Relaxed structures from a DFT study of Ta on Co's site at the basal ⟨a⟩ edge dislocation in Co (P63/mmc)

They can include metastable forms and reference structures, such as a clean host or a free molecule. Learned potentials proposed many of the starting structures, and made any amorphous part.

The defect in the dipole's cell (Co743Ta, net moment 1229.9 μB), relaxed in RPBE with the first 504 atoms held:
744
Lattice="39.1538 0 0 0.0682 24.4975 2.1788 0 0 8.7151" pbc="T T T"
Co 9.427 5.296 0.511
Co 12.111 5.293 0.528
Co 4.012 5.225 0.642
Co 6.728 5.303 0.561
Co 14.832 5.261 0.603
Co 38.115 0.956 0.746
Co 1.569 1.085 0.725
Co 4.181 1.202 0.7
Co 14.694 1.227 0.691
Co 6.795 1.272 0.68
Co 9.428 1.291 0.673
Co 12.07 1.279 0.676
Co 25.227 4.828 0.71
Co 27.77 4.785 0.712
Co 30.311 4.782 0.713
Co 32.853 4.818 0.712
Co 22.678 4.904 0.705
Co 35.397 4.888 0.71
Co 20.113 5.01 0.694
Co 37.952 4.985 0.704
Co 1.378 5.101 0.686
Co 17.511 5.135 0.667
Co 35.516 0.841 0.763
Co 5.88 9.446 0.857
Co 10.704 9.447 0.927
Co 8.297 9.457 0.914
Co 13.114 9.45 0.887
Co 8.098 3.301 1.234
Co 10.758 3.294 1.22
Co 2.815 3.167 1.345
Co 16.056 3.208 1.316
Co 5.452 3.277 1.287
Co 13.414 3.287 1.257
Co 31.605 2.765 1.446
Co 34.178 2.823 1.438
Co 36.756 2.914 1.421
Co 0.197 3.033 1.391
Co 18.688 3.068 1.37
Co 26.546 6.84 1.409
Co 29.05 6.818 1.407
Co 31.555 6.834 1.409
Co 24.046 6.899 1.417
Co 34.058 6.886 1.416
Co 21.556 6.989 1.432
Co 36.555 6.968 1.428
Co 39.034 7.077 1.449
Co 31.516 10.929 1.363
Co 33.972 10.98 1.388
Co 36.426 11.074 1.426
Co 36.335 15.195 1.408
Co 19.091 7.109 1.463
Co 2.326 7.209 1.496
Co 16.668 7.256 1.538
Co 38.873 11.199 1.466
Co 2.159 11.333 1.507
Co 16.831 11.371 1.524
Co 38.774 15.333 1.453
Co 2.073 15.455 1.482
Co 4.541 15.55 1.504
Co 7.018 15.61 1.521
Co 9.498 15.634 1.53
Co 11.977 15.621 1.527
Co 14.454 15.571 1.511
Co 4.726 7.351 1.606
Co 4.603 11.448 1.552
Co 7.053 11.51 1.598
Co 9.497 11.519 1.625
Co 11.937 11.513 1.614
Co 14.385 11.471 1.573
Co 7.105 7.394 1.748
Co 14.284 7.38 1.679
Co 9.499 7.357 1.81
Co 11.901 7.366 1.789
Co 8.084 5.301 2.708
Co 10.768 5.293 2.689
Co 13.466 5.29 2.739
Co 2.685 5.163 2.847
Co 16.184 5.202 2.819
Co 5.364 5.279 2.782
Co 24.104 8.946 2.848
Co 26.58 8.887 2.831
Co 29.059 8.865 2.824
Co 31.539 8.88 2.83
Co 34.017 8.931 2.846
Co 33.962 13.03 2.791
Co 36.408 13.135 2.837
Co 36.248 17.255 2.838
Co 36.815 0.895 2.934
Co 0.264 1.021 2.915
Co 2.875 1.147 2.892
Co 5.487 1.244 2.867
Co 16.001 1.18 2.883
Co 8.109 1.286 2.854
Co 10.75 1.288 2.852
Co 13.384 1.26 2.861
Co 26.499 4.802 2.89
Co 29.041 4.779 2.891
Co 31.582 4.795 2.891
Co 34.124 4.849 2.89
Co 23.953 4.862 2.887
Co 36.673 4.933 2.886
Co 0.084 5.042 2.875
Co 21.398 4.954 2.88
Co 18.818 5.07 2.862
Co 21.639 9.041 2.872
Co 36.488 9.019 2.867
Co 38.945 9.135 2.894
Co 19.189 9.169 2.905
Co 2.234 9.27 2.934
Co 38.848 13.268 2.879
Co 2.138 13.397 2.919
Co 38.682 17.392 2.898
Co 2 17.507 2.923
Co 4.494 17.596 2.936
Co 14.507 17.618 2.94
Co 6.996 17.656 2.944
Co 9.501 17.681 2.947
Co 12.005 17.668 2.946
Co 1.774 21.559 2.94
Co 4.356 21.657 2.92
Co 6.929 21.723 2.91
Co 12.077 21.736 2.91
Co 14.652 21.68 2.919
Co 9.502 21.751 2.907
Co 34.22 0.796 2.95
Co 16.754 9.315 2.956
Co 4.665 9.403 2.997
Co 14.325 9.43 3.032
Co 4.591 13.5 2.958
Co 14.402 13.522 2.971
Co 7.047 13.562 2.987
Co 9.499 13.581 2.998
Co 11.949 13.57 2.994
Co 35.703 21.3 3.024
Co 38.328 21.434 2.974
Co 9.501 9.449 3.107
Co 7.091 9.462 3.068
Co 11.908 9.45 3.091
Co 6.774 3.299 3.437
Co 9.428 3.297 3.399
Co 12.088 3.293 3.412
Co 1.503 3.099 3.549
Co 17.375 3.14 3.523
Co 4.133 3.23 3.496
Co 14.736 3.26 3.465
Co 32.892 2.789 3.622
Co 35.466 2.864 3.609
Co 38.051 2.971 3.586
Co 27.798 6.824 3.586
Co 30.302 6.821 3.586
Co 22.799 6.94 3.602
Co 25.295 6.865 3.591
Co 32.807 6.855 3.591
Co 35.308 6.923 3.6
Co 20.319 7.046 3.622
Co 37.798 7.02 3.615
Co 1.109 7.141 3.646
Co 32.744 10.949 3.552
Co 35.2 11.022 3.585
Co 37.65 11.134 3.625
Co 35.12 15.127 3.555
Co 37.553 15.265 3.612
Co 0.845 15.397 3.647
Co 3.142 19.59 3.646
Co 5.689 19.667 3.643
Co 8.231 19.712 3.642
Co 10.772 19.718 3.642
Co 13.314 19.685 3.644
Co 36.955 23.383 3.635
Co 0.411 23.512 3.613
Co 3.012 23.633 3.595
Co 5.606 23.722 3.579
Co 13.402 23.739 3.573
Co 15.998 23.662 3.589
Co 8.2 23.768 3.565
Co 10.802 23.773 3.561
Co 17.873 7.18 3.671
Co 3.531 7.281 3.721
Co 0.939 11.266 3.665
Co 18.051 11.304 3.68
Co 3.38 11.396 3.708
Co 15.61 11.429 3.727
Co 3.305 15.506 3.672
Co 15.69 15.533 3.68
Co 5.779 15.585 3.692
Co 8.258 15.627 3.706
Co 10.738 15.632 3.709
Co 13.216 15.601 3.699
Co 37.147 19.369 3.677
Co 0.583 19.487 3.654
Co 34.343 23.275 3.661
Co 15.473 7.331 3.782
Co 5.828 11.487 3.755
Co 8.277 11.519 3.794
Co 10.717 11.517 3.803
Co 13.16 11.499 3.775
Co 5.916 7.396 3.861
Co 13.095 7.382 3.925
Co 8.299 7.373 3.97
Co 10.701 7.354 3.988
Co 6.728 5.302 4.919
Co 9.427 5.296 4.868
Co 12.111 5.294 4.886
Co 14.694 1.227 5.049
Co 6.795 1.272 5.037
Co 9.428 1.291 5.031
Co 12.07 1.279 5.034
Co 1.378 5.101 5.043
Co 17.511 5.135 5.024
Co 4.011 5.226 4.999
Co 14.831 5.261 4.96
Co 25.342 8.911 5.017
Co 27.82 8.871 5.004
Co 30.299 8.868 5.004
Co 32.779 8.901 5.016
Co 22.87 8.989 5.038
Co 35.254 8.971 5.035
Co 35.186 13.076 4.993
Co 37.628 13.2 5.037
Co 35.048 17.182 4.961
Co 35.516 0.841 5.121
Co 38.115 0.956 5.104
Co 1.569 1.085 5.083
Co 4.181 1.202 5.058
Co 25.227 4.828 5.067
Co 27.77 4.785 5.07
Co 30.311 4.782 5.07
Co 32.853 4.818 5.07
Co 22.678 4.904 5.063
Co 35.397 4.888 5.068
Co 20.113 5.01 5.052
Co 37.952 4.985 5.061
Co 20.412 9.102 5.065
Co 37.719 9.074 5.058
Co 1.014 9.201 5.09
Co 17.97 9.241 5.106
Co 3.45 9.34 5.14
Co 0.915 13.334 5.078
Co 3.363 13.453 5.117
Co 15.628 13.481 5.131
Co 37.459 17.326 5.054
Co 0.76 17.452 5.092
Co 3.245 17.555 5.109
Co 5.744 17.63 5.119
Co 13.257 17.647 5.123
Co 8.248 17.673 5.125
Co 10.753 17.679 5.126
Co 0.477 21.499 5.134
Co 3.067 21.612 5.108
Co 5.642 21.695 5.093
Co 8.215 21.742 5.087
Co 10.789 21.749 5.087
Co 13.364 21.713 5.092
Co 5.88 9.446 5.214
Co 15.539 9.382 5.171
Co 13.114 9.45 5.245
Co 5.819 13.536 5.153
Co 8.274 13.576 5.174
Co 10.724 13.579 5.176
Co 13.175 13.552 5.164
Co 37.018 21.367 5.176
Co 10.704 9.447 5.285
Co 8.297 9.457 5.272
Co 5.452 3.278 5.645
Co 8.099 3.301 5.591
Co 10.759 3.294 5.577
Co 13.414 3.287 5.615
Co 0.197 3.033 5.748
Co 18.688 3.068 5.727
Co 2.815 3.167 5.703
Co 16.056 3.208 5.674
Co 31.516 10.929 5.72
Co 33.972 10.98 5.746
Co 6.902 23.75 5.75
Co 9.5 23.775 5.739
Co 12.103 23.761 5.744
Co 31.605 2.765 5.803
Co 34.178 2.823 5.795
Co 36.756 2.914 5.778
Co 26.546 6.84 5.767
Co 29.05 6.818 5.765
Co 31.555 6.834 5.767
Co 24.046 6.899 5.774
Co 34.058 6.886 5.774
Co 21.556 6.989 5.789
Co 36.555 6.968 5.786
Co 19.091 7.109 5.82
Co 39.034 7.077 5.806
Co 36.426 11.074 5.784
Co 38.873 11.199 5.823
Co 36.335 15.195 5.766
Co 38.774 15.333 5.81
Co 2.073 15.455 5.839
Co 38.447 19.429 5.842
Co 1.865 19.542 5.828
Co 4.416 19.633 5.823
Co 6.96 19.694 5.821
Co 9.501 19.72 5.82
Co 12.043 19.706 5.822
Co 14.587 19.655 5.824
Co 35.649 23.324 5.827
Co 38.261 23.447 5.803
Co 1.712 23.575 5.783
Co 4.309 23.683 5.766
Co 14.7 23.706 5.76
Co 2.326 7.209 5.854
Co 16.668 7.256 5.895
Co 2.159 11.333 5.865
Co 4.603 11.448 5.91
Co 16.831 11.371 5.882
Co 14.385 11.471 5.93
Co 4.541 15.55 5.861
Co 7.018 15.61 5.879
Co 9.498 15.634 5.888
Co 11.977 15.621 5.884
Co 14.454 15.571 5.869
Co 35.831 19.305 5.878
Co 4.726 7.352 5.964
Co 14.284 7.38 6.036
Co 7.053 11.51 5.956
Co 9.497 11.519 5.982
Co 11.937 11.513 5.972
Co 7.105 7.393 6.106
Co 11.901 7.366 6.147
Co 9.498 7.357 6.167
Co 10.768 5.293 7.047
Co 5.364 5.28 7.14
Co 8.084 5.301 7.065
Co 13.467 5.29 7.097
Co 33.962 13.03 7.148
Co 2.875 1.147 7.249
Co 5.487 1.244 7.225
Co 16.001 1.18 7.24
Co 8.109 1.286 7.211
Co 10.75 1.288 7.21
Co 13.385 1.26 7.218
Co 26.499 4.802 7.247
Co 29.041 4.779 7.249
Co 31.582 4.795 7.249
Co 34.124 4.849 7.248
Co 23.953 4.862 7.244
Co 36.673 4.933 7.244
Co 0.084 5.042 7.233
Co 21.398 4.954 7.237
Co 18.818 5.07 7.22
Co 2.685 5.163 7.205
Co 16.184 5.202 7.176
Co 24.104 8.946 7.205
Co 26.58 8.887 7.188
Co 29.059 8.865 7.181
Co 31.539 8.88 7.188
Co 34.017 8.931 7.204
Co 21.639 9.041 7.229
Co 36.488 9.019 7.225
Co 36.408 13.135 7.194
Co 38.848 13.268 7.237
Co 36.248 17.255 7.195
Co 34.22 0.796 7.308
Co 36.815 0.895 7.292
Co 0.264 1.021 7.273
Co 38.945 9.135 7.252
Co 19.189 9.169 7.262
Co 2.234 9.27 7.291
Co 16.754 9.314 7.314
Co 2.138 13.397 7.276
Co 4.591 13.5 7.315
Co 14.402 13.522 7.328
Co 7.047 13.562 7.345
Co 38.682 17.392 7.256
Co 2 17.507 7.28
Co 4.494 17.596 7.293
Co 14.507 17.618 7.297
Co 6.996 17.656 7.302
Co 9.501 17.681 7.305
Co 12.005 17.668 7.304
Co 38.328 21.434 7.332
Co 1.774 21.558 7.298
Co 4.356 21.658 7.278
Co 6.929 21.723 7.268
Co 12.077 21.736 7.267
Co 14.652 21.68 7.276
Co 9.502 21.751 7.265
Co 4.665 9.403 7.354
Co 14.325 9.43 7.389
Co 7.091 9.461 7.426
Co 11.908 9.45 7.449
Co 9.499 13.581 7.356
Co 11.949 13.57 7.351
Co 35.703 21.3 7.382
Co 9.501 9.449 7.464
Co 6.773 3.299 7.794
Co 9.428 3.296 7.756
Co 12.088 3.293 7.769
Co 14.736 3.26 7.823
Co 38.051 2.971 7.944
Co 1.503 3.099 7.906
Co 17.375 3.14 7.881
Co 4.133 3.23 7.853
Co 27.798 6.824 7.944
Co 30.302 6.821 7.944
Co 25.295 6.865 7.948
Co 32.807 6.855 7.948
Co 32.744 10.949 7.909
Co 35.2 11.022 7.943
Co 35.12 15.127 7.912
Co 5.605 23.722 7.937
Co 13.402 23.739 7.93
Co 15.998 23.662 7.947
Co 8.2 23.768 7.922
Co 10.802 23.773 7.919
Co 32.892 2.789 7.979
Co 35.466 2.864 7.967
Co 22.799 6.94 7.959
Co 35.308 6.923 7.958
Co 20.319 7.046 7.98
Co 37.798 7.02 7.973
Co 1.109 7.141 8.003
Co 17.873 7.18 8.028
Co 37.65 11.134 7.982
Co 0.939 11.266 8.022
Co 18.051 11.304 8.037
Co 37.553 15.265 7.969
Co 0.845 15.397 8.005
Co 3.305 15.506 8.03
Co 15.69 15.532 8.037
Co 5.779 15.585 8.049
Co 37.147 19.368 8.035
Co 0.583 19.487 8.012
Co 3.142 19.59 8.003
Co 5.689 19.667 8
Co 8.231 19.712 7.999
Co 10.772 19.718 8
Co 13.314 19.685 8.001
Co 34.343 23.275 8.018
Co 36.955 23.383 7.993
Co 0.411 23.512 7.971
Co 3.012 23.633 7.953
Co 3.531 7.281 8.078
Co 15.473 7.33 8.139
Co 3.38 11.396 8.066
Co 15.61 11.429 8.085
Co 5.828 11.487 8.112
Co 13.16 11.5 8.132
Co 8.258 15.627 8.063
Co 10.738 15.632 8.067
Co 13.216 15.601 8.056
Co 5.916 7.397 8.218
Co 8.276 11.519 8.152
Co 10.717 11.517 8.16
Co 8.298 7.372 8.327
Co 10.701 7.354 8.346
Co 13.095 7.382 8.282
Co 35.186 13.076 9.35
Co 35.048 17.182 9.318
Co 25.342 8.911 9.374
Co 27.82 8.871 9.362
Co 30.299 8.868 9.361
Co 32.779 8.901 9.373
Co 22.87 8.989 9.395
Co 35.254 8.971 9.392
Co 20.412 9.102 9.423
Co 37.719 9.074 9.416
Co 1.014 9.201 9.448
Co 37.628 13.2 9.395
Co 0.915 13.334 9.435
Co 37.459 17.326 9.411
Co 0.76 17.452 9.449
Co 5.642 21.695 9.45
Co 8.215 21.742 9.444
Co 10.789 21.749 9.444
Co 13.364 21.713 9.449
Co 17.97 9.241 9.464
Co 3.45 9.34 9.498
Co 15.539 9.382 9.529
Co 3.363 13.453 9.475
Co 5.819 13.536 9.511
Co 15.628 13.481 9.489
Co 8.274 13.576 9.531
Co 10.724 13.579 9.534
Co 13.175 13.551 9.521
Co 3.245 17.555 9.466
Co 5.744 17.63 9.477
Co 13.257 17.647 9.48
Co 8.248 17.673 9.482
Co 10.753 17.679 9.484
Co 37.018 21.367 9.533
Co 0.477 21.499 9.492
Co 3.066 21.612 9.465
Co 1.712 23.575 10.14
Co 4.309 23.683 10.124
Co 6.902 23.75 10.108
Co 14.7 23.706 10.117
Co 9.5 23.776 10.097
Co 12.103 23.761 10.102
Co 35.831 19.305 10.236
Co 38.447 19.429 10.2
Co 1.865 19.542 10.185
Co 4.416 19.632 10.18
Co 6.96 19.694 10.178
Co 9.501 19.72 10.178
Co 12.043 19.706 10.179
Co 14.587 19.655 10.181
Co 35.649 23.324 10.184
Co 38.261 23.447 10.16
Co 19.925 0.987 0.742
Co 17.309 1.121 0.718
Co 27.729 0.741 0.797
Co 30.33 0.73 0.793
Co 25.127 0.774 0.78
Co 32.925 0.764 0.779
Co 22.53 0.869 0.764
Co 23.882 2.839 1.433
Co 26.456 2.775 1.445
Co 29.034 2.752 1.448
Co 21.294 2.941 1.409
Co 26.616 10.933 1.364
Co 29.066 10.917 1.356
Co 24.16 10.991 1.39
Co 21.71 11.095 1.433
Co 21.815 15.22 1.413
Co 19.269 11.233 1.478
Co 19.377 15.364 1.458
Co 16.923 15.484 1.488
Co 29.077 17.144 2.548
Co 26.678 17.113 2.587
Co 31.477 17.11 2.587
Co 26.629 12.981 2.748
Co 29.07 12.98 2.727
Co 31.512 12.982 2.748
Co 24.279 17.046 2.734
Co 33.856 17.119 2.713
Co 24.178 13.034 2.794
Co 21.732 13.152 2.837
Co 21.907 17.291 2.841
Co 21.227 0.921 2.93
Co 18.616 1.056 2.908
Co 19.296 13.301 2.886
Co 16.853 13.429 2.931
Co 19.47 17.421 2.9
Co 16.999 17.535 2.925
Co 17.232 21.589 2.935
Co 26.425 0.748 2.971
Co 29.031 0.728 2.974
Co 31.63 0.741 2.965
Co 23.831 0.813 2.952
Co 22.483 21.307 3.02
Co 19.832 21.466 2.968
Co 27.75 21.209 3.124
Co 30.423 21.203 3.121
Co 33.069 21.208 3.078
Co 25.111 21.261 3.134
Co 27.872 15.049 3.432
Co 30.278 15.043 3.435
Co 27.842 10.92 3.537
Co 30.29 10.92 3.536
Co 25.462 15.039 3.484
Co 32.692 15.041 3.483
Co 25.169 2.803 3.619
Co 27.745 2.756 3.625
Co 30.32 2.754 3.626
Co 22.59 2.884 3.601
Co 19.995 3.001 3.57
Co 22.933 11.038 3.59
Co 25.389 10.957 3.554
Co 20.488 11.161 3.635
Co 23.017 15.121 3.564
Co 20.595 15.296 3.616
Co 15.859 19.616 3.647
Co 21.213 23.405 3.629
Co 18.599 23.546 3.606
Co 18.151 15.428 3.653
Co 34.496 19.244 3.731
Co 20.998 19.398 3.674
Co 18.414 19.518 3.653
Co 26.467 23.243 3.681
Co 29.1 23.21 3.685
Co 31.732 23.221 3.679
Co 23.822 23.302 3.662
Co 23.639 19.23 3.775
Co 31.782 19.195 3.81
Co 26.473 19.202 3.876
Co 29.11 19.203 3.856
Co 27.877 17.136 4.731
Co 30.281 17.132 4.736
Co 25.481 17.125 4.807
Co 32.668 17.098 4.82
Co 25.403 13.003 4.949
Co 27.851 12.98 4.911
Co 30.29 12.979 4.912
Co 32.737 12.998 4.946
Co 22.955 13.089 4.999
Co 20.515 13.228 5.04
Co 23.095 17.176 4.972
Co 30.332 0.73 5.149
Co 25.128 0.776 5.138
Co 32.926 0.764 5.136
Co 22.528 0.864 5.119
Co 19.921 0.989 5.098
Co 17.308 1.122 5.074
Co 18.075 13.368 5.087
Co 20.691 17.354 5.057
Co 18.237 17.482 5.094
Co 15.754 17.58 5.112
Co 18.526 21.532 5.127
Co 15.939 21.639 5.104
Co 27.729 0.735 5.153
Co 34.388 21.244 5.228
Co 21.138 21.398 5.166
Co 23.778 21.249 5.254
Co 26.44 21.215 5.315
Co 29.099 21.211 5.305
Co 31.751 21.199 5.281
Co 26.667 15.037 5.624
Co 31.483 15.036 5.633
Co 29.074 15.051 5.607
Co 26.616 10.933 5.721
Co 29.066 10.918 5.714
Co 24.162 10.99 5.748
Co 24.245 15.084 5.695
Co 33.905 15.072 5.697
Co 23.881 2.838 5.79
Co 26.457 2.774 5.801
Co 29.033 2.752 5.804
Co 21.294 2.941 5.766
Co 21.71 11.097 5.792
Co 19.269 11.233 5.836
Co 21.809 15.211 5.774
Co 19.375 15.363 5.816
Co 16.922 15.484 5.846
Co 19.696 19.46 5.838
Co 17.132 19.57 5.828
Co 25.139 23.243 5.847
Co 22.519 23.35 5.821
Co 19.903 23.48 5.795
Co 17.296 23.609 5.776
Co 22.289 19.323 5.867
Co 27.78 23.223 5.861
Co 30.419 23.214 5.862
Co 33.04 23.242 5.851
Co 25.052 19.225 5.963
Co 27.789 19.203 6.022
Co 30.444 19.2 6.018
Co 33.14 19.204 5.951
Co 26.676 17.105 6.929
Co 29.076 17.146 6.907
Co 31.477 17.111 6.945
Co 24.174 13.035 7.15
Co 26.633 12.982 7.103
Co 29.071 12.98 7.086
Co 31.512 12.982 7.105
Co 24.298 17.142 7.067
Co 33.856 17.119 7.071
Co 21.733 13.156 7.2
Co 19.296 13.3 7.243
Co 21.904 17.278 7.201
Co 26.426 0.747 7.324
Co 29.034 0.734 7.33
Co 31.631 0.744 7.323
Co 23.829 0.811 7.306
Co 21.225 0.928 7.287
Co 18.615 1.058 7.266
Co 16.853 13.429 7.289
Co 19.471 17.422 7.258
Co 16.998 17.534 7.283
Co 19.824 21.471 7.322
Co 17.23 21.59 7.292
Co 33.07 21.209 7.435
Co 22.436 21.333 7.37
Co 25.111 21.196 7.489
Co 27.782 21.209 7.479
Co 30.429 21.207 7.477
Co 25.456 15.017 7.821
Co 30.278 15.044 7.791
Co 32.692 15.041 7.84
Co 27.87 15.052 7.794
Co 19.994 3.002 7.928
Co 27.842 10.92 7.895
Co 30.291 10.919 7.894
Co 22.934 11.037 7.947
Co 25.389 10.956 7.91
Co 23.031 15.148 7.914
Co 25.169 2.801 7.976
Co 27.744 2.757 7.982
Co 30.321 2.755 7.984
Co 22.59 2.884 7.958
Co 20.488 11.162 7.992
Co 20.597 15.292 7.976
Co 18.151 15.427 8.011
Co 23.596 19.262 8.03
Co 20.986 19.399 8.027
Co 18.412 19.518 8.011
Co 15.858 19.616 8.004
Co 26.457 23.234 8.026
Co 29.098 23.215 8.043
Co 31.732 23.223 8.037
Co 23.831 23.3 8.004
Co 21.209 23.415 7.988
Co 18.598 23.548 7.964
Co 26.485 19.184 8.135
Co 34.496 19.244 8.088
Co 29.114 19.212 8.206
Co 31.782 19.196 8.169
Co 25.499 17.013 9.149
Co 30.279 17.13 9.092
Co 27.87 17.161 9.096
Co 32.666 17.1 9.178
Co 25.406 12.997 9.305
Co 27.852 12.979 9.268
Co 30.29 12.979 9.27
Co 32.737 12.998 9.304
Co 23.114 17.203 9.323
Co 22.952 13.09 9.351
Co 20.515 13.229 9.4
Co 18.076 13.368 9.445
Co 20.697 17.355 9.414
Co 18.239 17.482 9.451
Co 15.754 17.579 9.469
Co 21.127 21.406 9.527
Co 18.524 21.532 9.486
Co 15.939 21.639 9.462
Co 31.751 21.199 9.64
Co 34.388 21.244 9.586
Co 23.724 21.323 9.561
Co 26.491 21.264 9.625
Co 29.108 21.219 9.664
Co 26.669 15.033 9.993
Co 31.483 15.036 9.99
Co 24.24 15.062 10.049
Co 29.074 15.053 9.962
Co 33.904 15.072 10.054
Co 17.296 23.609 10.134
Co 22.27 19.332 10.225
Co 19.696 19.46 10.196
Co 17.131 19.57 10.185
Co 25.142 23.24 10.211
Co 27.791 23.24 10.227
Co 30.422 23.219 10.22
Co 33.041 23.242 10.208
Co 22.508 23.366 10.188
Co 19.9 23.483 10.154
Ta 25.044 19.238 10.299
Co 33.145 19.204 10.307
Co 27.834 19.213 10.389
Co 30.442 19.199 10.375
